Relaxed surfaces of CdCaNb2O7 (Ima2)

Miller indices refer to the conventional cell with roughly a = 7.3 Å, b = 10.4 Å, c = 7.4 Å. A slab's termination, or an adsorbate's site, needn't be the most stable one. Unless it was free, the lattice is the bulk crystal's, which may come from another functional.

A (011) slab (4 Ca, 4 Cd, 8 Nb and 28 O atoms), relaxed in PBEsol with the first 18 atoms held:
44
Lattice="7.2467 0 0 3.6234 6.3868 0 0 0 27.1948" pbc="T T F"
Nb 3.623 2.038 11.633
Nb 7.247 2.038 11.633
Ca 9.058 5.248 11.689
Nb 5.435 5.213 11.832
O 0.391 0.128 12.048
O 3.233 0.128 12.048
O 1.812 2.62 12.112
O 4.014 2.24 13.577
O 6.856 2.24 13.577
O 5.435 4.638 13.618
O 9.058 5.236 14.035
Nb 5.435 2.852 14.746
Ca 1.812 2.977 14.667
Cd 3.623 6.151 14.774
Cd 7.247 6.151 14.774
O 1.812 0.753 15.412
O 4.024 3.771 15.814
O 6.846 3.771 15.814
O 0.328 0.363 7.66
O 3.295 0.363 7.66
O 5.435 3.213 8.258
Ca 5.435 0.987 8.472
Nb 1.812 0.679 8.663
Cd 3.674 4.186 8.775
Cd 7.196 4.186 8.775
O 9.058 5.054 9.328
O 3.12 1.885 9.822
O 7.751 1.885 9.822
O 5.435 5.607 9.843
O 5.435 1.374 11.284
O 4.003 3.932 11.415
O 6.867 3.932 11.415
O 5.435 1.42 15.956
O 9.058 3.59 17.617
Nb 3.704 4.014 17.609
Nb 7.166 4.014 17.609
O 7.606 5.919 17.631
O 10.511 5.919 17.631
Ca 1.812 0.739 17.665
Nb 5.435 0.83 18.231
O 3.968 2.241 18.277
O 6.902 2.241 18.277
O 5.435 4.621 18.285
O 5.435 0.364 19.885

A (100) slab (6 Ca, 6 Cd, 12 Nb and 42 O atoms), relaxed in PBEsol with the first 26 atoms held:
66
Lattice="7.4884 0 0 0 10.3485 0 0 0 26.6917" pbc="T T F"
Cd 3.808 0 11.534
Nb 7.419 0 11.534
Cd 0.064 5.174 11.534
Nb 3.675 5.174 11.534
O 2.302 6.492 11.935
O 5.131 6.478 11.925
O 1.387 9.045 11.925
O 6.046 9.03 11.935
O 7.466 0.753 13.346
O 3.746 1.175 13.346
Ca 1.838 2.54 13.346
Ca 5.582 2.634 13.346
O 0.002 3.999 13.346
O 3.722 4.422 13.346
O 0.015 7.078 13.346
Nb 5.719 7.659 13.346
Nb 1.975 7.863 13.346
O 3.759 8.445 13.346
O 2.302 6.492 14.757
O 5.131 6.478 14.767
O 1.387 9.045 14.767
O 6.046 9.03 14.757
Cd 3.808 0 15.158
Nb 7.419 0 15.158
Cd 0.064 5.174 15.158
Nb 3.675 5.174 15.158
O 7.476 9.574 6.771
Nb 0.03 0.34 8.082
O 5.843 1.298 8.09
O 1.798 1.131 8.178
O 5.474 4.33 8.295
Cd 3.9 0.301 8.351
O 0.193 2.957 9.262
O 3.762 2.323 9.39
Nb 5.668 3.03 9.392
O 0.088 9.58 9.618
Nb 1.908 2.467 9.83
O 3.638 5.954 9.841
O 3.799 9.112 9.784
Ca 5.513 7.38 9.858
O 7.487 6.505 9.999
Ca 1.866 7.606 9.97
O 6.243 1.312 10.962
O 1.613 1.194 11.131
O 2.212 3.804 11.136
O 5.202 3.857 11.091
O 1.613 1.194 15.561
O 2.212 3.804 15.555
O 5.202 3.857 15.6
O 6.243 1.312 15.73
O 7.487 6.505 16.693
Ca 1.866 7.606 16.722
Ca 5.513 7.38 16.834
Nb 1.908 2.467 16.862
O 3.638 5.954 16.851
O 3.799 9.112 16.907
O 0.088 9.58 17.074
O 3.762 2.323 17.301
Nb 5.668 3.03 17.3
O 0.193 2.957 17.43
Cd 3.9 0.301 18.341
O 5.474 4.33 18.397
O 1.798 1.131 18.513
Nb 0.03 0.34 18.61
O 5.843 1.298 18.602
O 7.476 9.574 19.921

A (011) slab (4 Ca, 4 Cd, 8 Nb and 28 O atoms), relaxed in PBEsol with the first 18 atoms held:
44
Lattice="7.2467 0 0 3.6234 6.3868 0 0 0 25.6888" pbc="T T F"
O 5.435 1.4 11.23
O 4.024 3.91 11.293
O 6.846 3.91 11.293
Nb 3.623 2.038 11.633
Nb 7.247 2.038 11.633
Ca 9.058 5.248 11.689
Nb 5.435 5.213 11.832
O 0.391 0.128 12.048
O 3.233 0.128 12.048
O 1.812 2.62 12.112
O 4.014 2.24 13.577
O 6.856 2.24 13.577
O 5.435 4.638 13.618
O 9.058 5.236 14.035
Nb 5.435 2.852 14.746
Ca 1.812 2.977 14.667
Cd 3.623 6.151 14.774
Cd 7.247 6.151 14.774
O 0.27 0.04 7.774
O 3.354 0.04 7.774
O 1.812 2.632 7.8
O 5.435 3.24 8.308
Nb 1.812 0.857 8.471
Cd 3.594 4.249 8.599
Cd 7.276 4.249 8.599
Ca 5.435 0.959 8.671
O 9.058 5.124 9.433
O 3.173 1.71 9.89
O 7.697 1.71 9.89
O 5.435 5.769 9.974
O 1.812 0.688 15.666
O 5.435 1.275 16.02
O 3.929 3.677 16.016
O 6.941 3.677 16.016
Nb 5.435 0.85 17.845
Nb 3.702 3.877 17.841
Nb 7.168 3.877 17.841
Ca 1.812 0.616 17.873
O 7.671 5.815 17.932
O 10.445 5.815 17.932
O 9.058 3.422 18.028
O 4.027 2.041 18.539
O 6.843 2.041 18.539
O 5.435 4.538 18.531

A (001) slab (6 Ca, 6 Cd, 12 Nb and 42 O atoms), relaxed in PBEsol with the first 22 atoms held:
66
Lattice="7.2467 0 0 0 10.3485 0 0 0 24.9299" pbc="T T F"
O 0.391 3.871 11.254
O 3.233 3.871 11.254
O 4.014 6.478 11.254
O 6.856 6.478 11.254
Ca 5.435 2.634 11.705
Ca 1.812 7.714 11.705
Nb 1.812 2.689 11.842
Nb 5.435 7.659 11.842
O 0.401 1.318 12.169
O 3.223 1.318 12.169
O 4.024 9.03 12.169
O 6.846 9.03 12.169
Nb 0 0 13.542
Nb 3.623 0 13.542
O 5.435 0.753 13.589
O 1.812 3.27 13.626
O 5.435 3.999 13.613
O 1.812 6.349 13.613
O 5.435 7.078 13.626
O 1.812 9.596 13.589
Cd 0 5.174 13.676
Cd 3.623 5.174 13.676
O 0.288 1.461 7.603
O 3.336 1.461 7.603
O 3.911 8.887 7.603
O 6.959 8.887 7.603
Ca 5.435 2.478 8.144
Ca 1.812 7.87 8.144
Nb 1.812 2.293 8.21
Nb 5.435 8.055 8.21
O 0.525 3.907 8.385
O 3.099 3.907 8.385
O 4.148 6.442 8.385
O 6.722 6.442 8.385
Cd 0 0 9.622
Cd 3.623 0 9.622
Nb 0 5.174 9.632
Nb 3.623 5.174 9.632
O 5.435 4.333 9.801
O 1.812 6.015 9.801
O 5.435 1.18 9.92
O 1.812 9.168 9.92
O 1.812 1.772 10.002
O 5.435 8.577 10.002
O 0.362 1.302 15.078
O 3.261 1.302 15.078
O 3.986 9.047 15.078
O 6.884 9.047 15.078
Ca 5.435 2.351 15.334
Ca 1.812 7.997 15.334
Nb 1.812 2.387 15.569
Nb 5.435 7.961 15.569
O 0.139 3.828 16.062
O 3.485 3.828 16.062
O 3.762 6.521 16.062
O 7.108 6.521 16.062
O 5.435 0.995 17.187
Nb 0 5.174 17.232
Nb 3.623 5.174 17.232
O 1.812 9.353 17.187
Cd 0 0 17.322
Cd 3.623 0 17.322
O 1.812 2.134 17.338
O 5.435 8.215 17.338
O 5.435 5.015 17.952
O 1.812 5.333 17.952

A (110) slab (4 Ca, 4 Cd, 8 Nb and 28 O atoms), relaxed in PBEsol with the first 19 atoms held:
44
Lattice="7.3431 0 0 -3.5247 6.4418 0 0 0 26.9088" pbc="T T F"
O 2.301 1.312 11.294
O 5.18 1.256 11.326
O 3.749 3.743 11.311
O 0.056 4.321 11.568
Ca 0.045 2.11 12.351
Nb 3.732 2.06 12.378
Ca 2.021 5.292 12.405
Cd -1.634 5.396 12.378
O -3.388 6.362 13.188
O 2.332 2.945 13.431
O 5.2 2.882 13.446
O 3.763 0.446 13.463
O 0.117 2.607 14.918
O 1.575 5.031 14.918
O -1.212 5.088 14.954
Cd 0.103 0.014 15.346
Nb 1.944 3.12 15.346
Nb -1.712 3.31 15.288
Nb 3.866 0.004 15.405
O 1.382 0.905 7.328
O 5.124 2.87 8.848
O 3.808 0.436 8.871
O 2.429 3.014 8.883
Nb 1.87 1.117 8.958
O -2.107 5.515 9.445
Nb 5.534 1.138 9.511
Nb 3.816 4.198 9.52
Cd 0.085 4.745 9.527
O 2.503 5.629 9.493
O 0.035 1.528 9.666
O 5.199 1.308 15.598
O 2.36 1.245 15.739
O 3.823 3.753 15.708
O -1.3 3.31 17.215
O 1.603 3.504 17.166
O 0.415 5.874 17.239
O 7.288 0.043 17.491
Cd 5.56 1.049 18.131
Ca 3.952 4.168 18.126
Ca 1.909 1.174 18.411
Nb -0.085 4.231 18.352
O 3.891 2.056 18.712
O -1.409 5.224 19.146
O 0.579 3.033 19.507
